Relaxed structures from a DFT study of interstitial H near the interface of SiO2 on the polar faces of GaN

They can include metastable forms and reference structures, such as a clean host or a free molecule. Learned potentials proposed many of the starting structures, and made any amorphous part.

A periodic cell (Ga158H13N150O146Si66, charge -1), relaxed in HSE06:
533
Lattice="11.0371 11.4701 0 -11.9201 11.4701 0 0.483 -0.349 25.1699" pbc="T T T"
N -9.162 8.853 0.447
N -2.999 7.218 0.493
N -3.439 18.681 0.529
N -6.877 11.121 0.618
N -2.086 4.196 0.712
N -6.052 8.013 0.692
N 5.434 8.02 0.728
N 4.601 11.089 0.662
N -2.529 15.661 0.718
N 5.816 16.347 0.742
N 2.793 17.202 0.721
N -0.308 17.953 0.733
N 3.229 5.727 0.784
N 0.142 6.504 0.757
N 1.449 11.88 0.791
N -5.663 16.358 0.777
N -1.2 21.045 0.836
N -1.159 1.202 0.919
N 1.023 3.481 0.879
N -0.75 9.575 0.851
N -3.751 10.359 0.851
N 7.728 10.361 0.877
N -10.018 11.943 0.861
N -1.604 12.663 0.926
N -4.715 13.402 0.917
N 6.764 13.398 0.909
N 0.58 14.933 0.865
N -7.797 14.189 0.991
N 3.673 14.169 0.981
Ga -7.391 9.352 1.221
Ga -3.456 5.447 1.256
Ga -1.198 7.752 1.285
Ga -4.262 8.549 1.32
N 2.347 8.796 1.289
Ga -10.438 10.098 1.322
Ga -3.898 16.911 1.282
Ga 1.454 18.534 1.272
Ga -1.652 19.212 1.267
Ga -2.497 2.448 1.445
Ga -0.345 4.761 1.373
Ga 5.002 6.215 1.412
Ga 1.887 7.022 1.437
Ga 7.211 8.55 1.353
Ga 4.111 9.334 1.387
Ga 1.037 10.074 1.431
Ga -5.153 11.589 1.395
Ga 6.317 11.588 1.413
Ga 3.264 12.318 1.364
Ga -8.19 12.356 1.373
Ga 2.334 15.458 1.44
Ga -0.784 16.207 1.373
Ga 4.569 17.672 1.368
Ga 0.57 1.716 1.51
Ga 2.78 3.993 1.478
Ga -2.012 10.889 1.502
Ga 9.462 10.901 1.504
Ga 0.147 13.148 1.483
Ga -2.933 13.908 1.453
Ga -6.032 14.663 1.547
Ga 5.44 14.653 1.526
N -7.38 9.318 3.223
N -0.337 4.718 3.337
N -3.417 5.502 3.255
N -6.486 6.258 3.31
N -1.223 7.779 3.277
N -4.284 8.538 3.277
N 7.218 8.534 3.307
N -10.449 10.074 3.285
N -8.236 12.355 3.35
N -0.767 16.201 3.33
N -3.85 16.969 3.274
N 1.467 18.52 3.254
N -1.653 19.25 3.255
N 0.588 1.68 3.431
N -2.522 2.444 3.397
N 2.78 3.956 3.408
N 4.997 6.256 3.357
N 1.882 6.949 3.417
N 4.193 9.336 3.38
N 0.968 10.128 3.402
N -2.072 10.85 3.428
N 9.428 10.851 3.429
N -5.168 11.594 3.355
N 6.327 11.606 3.372
N 3.235 12.355 3.352
N 0.15 13.157 3.414
N -2.962 13.913 3.404
N 5.43 14.665 3.441
N 2.332 15.452 3.374
N -6.044 14.66 3.46
Ga 2.355 8.81 3.808
Ga -2.969 7.264 3.942
Ga -6.058 8.05 3.918
Ga -9.123 8.819 3.931
Ga 2.783 17.242 3.946
Ga -0.31 17.996 3.907
Ga -1.186 1.176 4.029
Ga 1.002 3.478 4.011
Ga -2.103 4.245 3.966
Ga -5.158 5 3.975
Ga 3.235 5.742 4.018
Ga 0.104 6.505 3.969
Ga 5.453 8.04 3.993
Ga -0.752 9.55 3.994
Ga -3.844 10.317 3.974
Ga 7.644 10.319 3.982
Ga -6.93 11.076 3.966
Ga 4.565 11.098 4.016
Ga -10.006 11.85 3.972
Ga 1.467 11.864 4.015
Ga -1.621 12.641 4.022
Ga -4.721 13.371 4.019
Ga 6.758 13.38 4.017
Ga -7.827 14.14 4.023
Ga 3.645 14.146 4
Ga 0.562 14.946 3.992
Ga -2.537 15.714 3.971
Ga -5.594 16.468 3.998
Ga -3.394 18.732 3.951
Ga -1.17 21.016 3.951
N 0.999 3.461 5.945
N -2.107 4.245 5.921
N -5.171 5.004 5.925
N 0.11 6.514 5.933
N -2.978 7.275 5.908
N -6.051 8.049 5.893
N -9.124 8.828 5.895
N 2.355 8.827 5.879
N -0.746 9.552 5.942
N -3.845 10.321 5.932
N 7.643 10.321 5.941
N -6.93 11.085 5.932
N -10.022 11.849 5.926
N 0.558 14.934 5.928
N -2.542 15.714 5.923
N -5.603 16.465 5.947
N 2.791 17.236 5.893
N -0.307 17.993 5.882
N -3.402 18.744 5.916
N -1.166 21.026 5.906
N 3.249 5.745 5.955
N 5.449 8.034 5.955
N 4.556 11.106 5.972
N 1.458 11.867 5.961
N -1.629 12.634 5.974
N 9.849 12.634 5.978
N -4.74 13.382 5.956
N 6.739 13.39 5.954
N -7.836 14.155 5.974
N 3.64 14.168 5.954
Ga 1.914 7.048 6.491
Ga 9.422 10.819 6.546
Ga -2.974 13.921 6.538
Ga 8.502 13.925 6.539
Ga 5.42 14.689 6.55
Ga 2.312 15.466 6.546
Ga -0.766 16.203 6.53
Ga 1.47 18.508 6.503
Ga -1.64 19.26 6.541
Ga 0.598 1.671 6.571
Ga 2.753 3.985 6.578
Ga -0.332 4.725 6.551
Ga -3.424 5.508 6.591
Ga 4.999 6.261 6.606
Ga -1.217 7.787 6.559
Ga -4.291 8.546 6.569
Ga 7.203 8.545 6.59
Ga -7.363 9.307 6.571
Ga 4.104 9.305 6.558
Ga 1.028 10.068 6.555
Ga -2.067 10.822 6.554
Ga -5.162 11.596 6.569
Ga 6.325 11.602 6.579
Ga -8.266 12.358 6.561
Ga 3.215 12.371 6.572
Ga 0.153 13.148 6.576
Ga -6.055 14.683 6.565
Ga -3.858 16.977 6.6
Ga 4.546 17.741 6.564
Ga 0.579 21.55 6.575
N 1.931 7.039 8.433
N 1.488 18.515 8.432
N 0.61 1.663 8.53
N 2.716 4.001 8.517
N -0.338 4.706 8.493
N -1.222 7.792 8.51
N -4.283 8.555 8.536
N -7.351 9.309 8.548
N 1.016 10.088 8.548
N -2.05 10.814 8.504
N 9.442 10.808 8.497
N -5.156 11.605 8.527
N 6.333 11.608 8.534
N -8.277 12.366 8.512
N 3.204 12.374 8.52
N 0.161 13.142 8.533
N -2.997 13.923 8.468
N 8.484 13.923 8.467
N -6.073 14.695 8.514
N 5.404 14.7 8.499
N 2.276 15.483 8.489
N -0.778 16.186 8.476
N 4.548 17.741 8.529
N -1.652 19.266 8.496
N -3.447 5.507 8.557
N 4.997 6.264 8.564
N 7.209 8.554 8.553
N 4.133 9.311 8.551
N -3.884 16.975 8.566
N 0.577 21.558 8.553
Ga 0.164 6.517 8.997
Ga -1.653 12.642 9.017
Ga 9.829 12.641 9.012
Ga 3.608 14.202 9.049
Ga -0.28 17.989 9
Ga -2.107 4.22 9.13
Ga 2.336 8.79 9.124
Ga -6.932 11.128 9.118
Ga 4.55 11.127 9.11
Ga -4.754 13.414 9.128
Ga 6.726 13.42 9.122
Ga -7.868 14.193 9.064
Ga -2.545 15.687 9.13
Ga 1.893 20.263 9.14
Ga 0.976 3.453 9.196
Ga 3.214 5.77 9.178
Ga -2.97 7.281 9.199
Ga -6.017 8.021 9.199
Ga 5.465 8.024 9.204
Ga -0.731 9.543 9.195
Ga -3.806 10.337 9.166
Ga 7.682 10.339 9.164
Ga -10.012 11.861 9.228
Ga 1.464 11.86 9.209
Ga 0.537 14.933 9.18
Ga 5.823 16.455 9.231
Ga 2.775 17.242 9.168
Ga -3.402 18.748 9.201
Ga -1.169 21.012 9.205
Ga -5.651 16.45 9.253
N 0.223 6.519 10.866
N -1.688 12.655 10.895
N 9.792 12.655 10.889
N -7.933 14.226 10.947
N 3.539 14.236 10.929
N -0.221 17.991 10.867
N -2.125 4.208 11.069
N 3.228 5.764 11.103
N 2.376 8.796 11.074
N -3.741 10.367 11.114
N 7.746 10.37 11.109
N -6.948 11.148 11.097
N 4.534 11.153 11.097
N -4.795 13.424 11.076
N 6.683 13.431 11.068
N -2.563 15.673 11.071
N 2.784 17.238 11.091
N 1.931 20.271 11.091
N 0.894 3.428 11.219
N -2.974 7.272 11.175
N -5.997 8.049 11.22
N 5.485 8.052 11.229
N -0.695 9.486 11.229
N 0.456 14.905 11.203
N 5.771 16.431 11.245
N -3.407 18.735 11.178
N -1.129 20.957 11.248
N -9.992 11.874 11.286
N 1.484 11.878 11.273
N -5.704 16.424 11.268
Ga -7.349 9.34 11.459
Ga 4.127 9.342 11.452
Ga -0.378 4.846 11.602
Ga -0.818 16.314 11.601
Ga 0.434 1.574 11.702
Ga -1.132 7.6 11.652
Ga -1.942 10.905 11.674
Ga 9.54 10.91 11.667
Ga -5.125 11.628 11.687
Ga 6.357 11.633 11.672
Ga -8.174 12.514 11.724
Ga 3.301 12.519 11.699
Ga -0.003 13.049 11.672
Ga -3 13.883 11.662
Ga 8.478 13.887 11.651
Ga -6.201 14.586 11.718
Ga 5.274 14.595 11.698
Ga -1.572 19.068 11.665
Ga 2.717 3.999 11.785
Ga -3.464 5.452 11.76
Ga 1.894 7.001 11.774
Ga 2.275 15.471 11.777
Ga -3.899 16.917 11.773
Ga 1.453 18.469 11.775
Ga -4.212 8.62 11.878
Ga 7.273 8.619 11.867
Ga 1.089 10.029 11.877
Ga 0.652 21.503 11.919
Ga 4.908 6.271 11.964
Ga 4.467 17.739 11.951
O -0.862 6.056 13.049
O -1.293 17.513 13.058
O -0.998 11.772 13.185
O 10.527 11.821 13.175
O -7.038 13.513 13.194
O 4.432 13.558 13.174
H 2.735 3.937 13.314
H 1.681 6.927 13.289
H 2.282 15.411 13.307
H 1.234 18.402 13.289
O -5.31 11.301 13.423
O 6.221 11.314 13.413
O -2.99 13.461 13.424
O 8.504 13.474 13.416
O -3.306 5.315 13.55
O 1.444 9.723 13.613
O -3.73 16.766 13.563
O -4.099 8.948 13.671
O 7.43 8.947 13.656
O -10.034 9.755 13.671
O 4.761 6.408 13.792
O 4.317 17.857 13.776
Si -1.89 5.599 14.233
Si -2.121 12.388 14.245
Si 9.386 12.414 14.236
Si -2.312 17.04 14.245
Si -4.442 10.361 14.387
Si 7.092 10.364 14.364
O -3.032 11.136 14.746
O 8.511 11.129 14.716
O 3.548 10.61 14.839
Si -6.975 13.887 14.794
Si 4.505 13.925 14.771
Si 2.355 9.491 14.898
O -5.888 15.107 14.873
O 5.602 15.131 14.871
O 2.689 19.543 14.93
O -1.348 4.276 14.959
O 3.103 8.062 14.966
Si -9.12 9.491 14.953
O -7.964 10.64 14.964
O -1.765 15.712 14.957
Si 3.901 6.668 15.132
Si 3.461 18.137 15.115
O 2.809 5.463 15.329
O -1.895 6.85 15.26
O -8.434 14.358 15.299
O 3.062 14.39 15.328
O 2.35 16.949 15.319
O -2.309 18.274 15.291
O -0.913 1.698 15.458
O -1.354 13.139 15.456
O 4.996 12.67 15.636
O 0.965 3.502 15.655
O -5.418 10.232 15.688
O 6.102 10.238 15.654
O -6.508 12.664 15.728
O 0.532 14.944 15.699
Si 4.734 11.086 15.844
Si -0.599 3.222 15.918
Si 2.481 3.994 15.912
Si -1.038 14.657 15.932
Si 2.036 15.487 15.934
O -4.139 5.843 16.02
Si -6.769 11.08 15.97
O -4.588 17.317 16.023
O 1.461 9.649 16.218
Si -5.17 15.789 16.158
Si 6.318 15.789 16.166
O 1.078 21.046 16.317
Si -2.999 6.95 16.422
Si -3.431 18.406 16.433
O -6.714 6.768 16.526
O 4.755 6.767 16.548
O 8.172 8.517 16.639
O -3.378 8.51 16.659
O -1.117 9.903 16.693
O -4.032 14.782 16.69
O 7.452 14.779 16.703
O -1.432 21.322 16.838
O 4.193 10.872 17.339
O -6.32 15.898 17.297
O 5.17 15.908 17.306
Si 0.346 9.612 17.353
Si -2.546 9.68 17.428
O -1.131 3.378 17.455
O 2.625 4.033 17.498
Si 9.008 9.644 17.464
O -7.264 10.817 17.485
O -1.594 14.803 17.465
O 2.17 15.586 17.518
Si 0.029 21.055 17.514
O 8.121 10.984 17.63
O -3.486 10.976 17.653
O -2.389 6.466 17.837
Si 4.81 17.401 17.848
Si 5.225 5.908 17.862
O -2.859 17.934 17.867
Si -2.655 3.221 18.035
Si -3.126 14.67 18.035
O 0.318 8.135 18.058
O 0.062 19.627 18.297
O 0.706 10.83 18.374
O -10.619 10.786 18.546
O -4.895 6.425 18.679
O 6.552 6.399 18.704
Si 4.436 11.384 18.844
O -3.391 13.285 18.8
O 8.17 13.297 18.8
Si 2.676 4.832 18.881
O 4.005 5.769 18.906
O -2.098 9.275 18.938
Si 7.568 11.807 18.926
Si 2.289 16.341 18.922
O 3.601 17.298 18.907
O 1.366 5.779 19.04
Si -3.357 5.977 19.042
O 9.344 9.199 18.988
Si -7.1 11.312 19.017
Si -3.98 11.795 18.977
O 5.975 11.825 18.995
O -3.125 4.37 19.086
O 3.546 12.706 19.132
O -3.587 15.821 19.086
Si -3.828 17.426 19.064
O -5.564 11.777 19.169
O 0.992 17.265 19.205
Si 0.892 7.304 19.334
O -7.997 12.643 19.255
Si 0.52 18.764 19.592
O 2.24 8.109 19.7
O 4.046 10.112 19.77
Si 0.676 11.367 19.905
O 2.79 3.651 19.963
O -7.517 10.069 19.998
O 2.462 15.141 19.968
Si -10.777 11.31 20.079
O 1.203 12.876 20.158
Si 2.688 13.566 20.214
O 1.804 19.501 20.231
O 1.61 1.37 20.322
Si 9.374 10.102 20.339
Si -2.067 10.152 20.307
O -3.379 11.082 20.306
O 8.091 11.077 20.281
Si -8.845 13.568 20.294
O -2.872 6.654 20.413
O -0.832 11.184 20.437
O -0.244 7.209 20.516
Si 2.831 9.363 20.518
O 10.637 11.096 20.483
O -3.351 18.076 20.452
O -0.725 18.618 20.638
O 1.642 10.421 20.76
Si -8.647 9.363 20.938
O -9.866 10.417 21.062
Si -1.692 7.405 21.232
Si -2.189 18.834 21.291
O -1.991 8.988 21.408
O -2.509 20.416 21.451
O 3.539 13.569 21.581
O -7.962 13.66 21.642
O 3.191 8.784 21.957
O -8.243 8.91 22.449
O 4.862 11.449 22.405
O -6.595 11.509 22.354
O -1.811 6.801 22.756
Si 4.389 12.925 22.786
Si -7.088 12.964 22.799
O -2.279 18.233 22.813
Si 2.359 8.84 23.34
O 5.753 8.92 23.387
O -5.754 8.969 23.43
O 1.195 7.734 23.477
O 1.664 10.32 23.536
O -5.844 13.705 23.535
O 5.615 13.718 23.5
O 4.504 15.961 23.504
O 0.696 19.122 23.535
O -1.621 2.291 23.599
O -3.092 4.438 23.646
O 4.886 4.396 23.601
O -0.412 4.712 23.598
O 2.334 5.055 23.616
O -4.483 6.584 23.641
O -2.131 13.713 23.632
O -0.863 16.085 23.559
O 1.907 16.525 23.562
O 1.128 1.171 23.749
O 6.992 6.556 23.701
O -3.554 15.884 23.661
O 4.331 6.853 23.827
O -3.142 8.65 23.817
Ga 5.56 10.634 23.843
Ga -5.87 10.713 23.789
O -1.561 10.667 23.839
O 9.882 10.681 23.843
O -4.125 11.225 23.82
O 0.673 12.727 23.787
O 3.851 18.388 23.815
Si 1.872 20.167 23.788
Si -2.923 7.064 23.911
O 8.34 8.64 23.863
O -9.779 10.207 23.886
O 7.304 11.202 23.855
O 3.238 12.598 23.942
Ga 0.342 17.367 23.944
Ga 0.825 6 23.965
O -8.221 12.548 23.954
Ga -5.316 15.471 23.991
Ga 6.182 15.46 23.951
Si -3.383 18.524 23.963
Ga -0.62 0.911 24.116
Si -1.647 3.82 24.058
Si -5.723 7.564 24.093
Si 5.746 7.551 24.128
Ga -1.061 12.375 24.121
Si -2.123 15.247 24.065
Si 3.356 16.857 24.095
Si 3.781 5.371 24.162
Si 1.876 11.765 24.198
H 3.392 8.905 24.339
Si -3.022 10.176 24.254
Si 8.43 10.174 24.276
Si -9.586 11.759 24.274
H 1.53 3.096 25.026
H -0.279 9.334 25.004
H 1.07 14.519 25.013
H -0.777 20.812 24.992
H -4.26 13.023 25.062
H 7.213 12.998 25.055
H 4.206 13.824 25.135
H -7.256 13.873 25.146
